Relaxed crystal structures

Dy2Rh3Si5 (C2/c), relaxed in r2SCAN:
{"group": "C2/c", "cell": {"a": 11.056, "b": 11.754, "c": 5.654, "beta": 118.2}, "sites": [["Dy", "8f", 0.2325, 0.1341, 0.2382], ["Rh", "4e", 0, 0.5021, 0.25], ["Rh", "8f", 0.1009, 0.1396, 0.6264], ["Si", "4e", 0, 0.0116, 0.25], ["Si", "4e", 0, 0.2759, 0.25], ["Si", "4e", 0, 0.7109, 0.25], ["Si", "8f", 0.1614, 0.3955, 0.1609]]}

Rh8Zn5B4 (Cmmm), relaxed in r2SCAN:
{"group": "Cmmm", "cell": {"a": 8.422, "b": 16.947, "c": 2.838}, "sites": [["Rh", "4e", 0.25, 0.25, 0], ["Rh", "4i", 0, 0.1219, 0], ["Rh", "8p", 0.1736, 0.4072, 0], ["Zn", "2c", 0.5, 0, 0.5], ["Zn", "4h", 0.1466, 0, 0.5], ["Zn", "4j", 0, 0.304, 0.5], ["B", "8q", 0.1879, 0.155, 0.5]]}

Tb4Rh7As6 (Im-3m), relaxed in r2SCAN:
{"group": "Im-3m", "cell": {"a": 8.367}, "sites": [["Tb", "8c", 0.25, 0.25, 0.25], ["Rh", "2a", 0, 0, 0], ["Rh", "12d", 0.25, 0, 0.5], ["As", "12e", 0.3202, 0, 0]]}

HoRh2Si2 (I4/mmm), relaxed in r2SCAN:
{"group": "I4/mmm", "cell": {"a": 4.028, "c": 9.914}, "sites": [["Ho", "2a", 0, 0, 0], ["Rh", "4d", 0, 0.5, 0.25], ["Si", "4e", 0, 0, 0.3782]]}

HoRh2Ge2 (I4/mmm), relaxed in r2SCAN:
{"group": "I4/mmm", "cell": {"a": 4.097, "c": 10.261}, "sites": [["Ho", "2a", 0, 0, 0], ["Rh", "4d", 0, 0.5, 0.25], ["Ge", "4e", 0, 0, 0.3786]]}
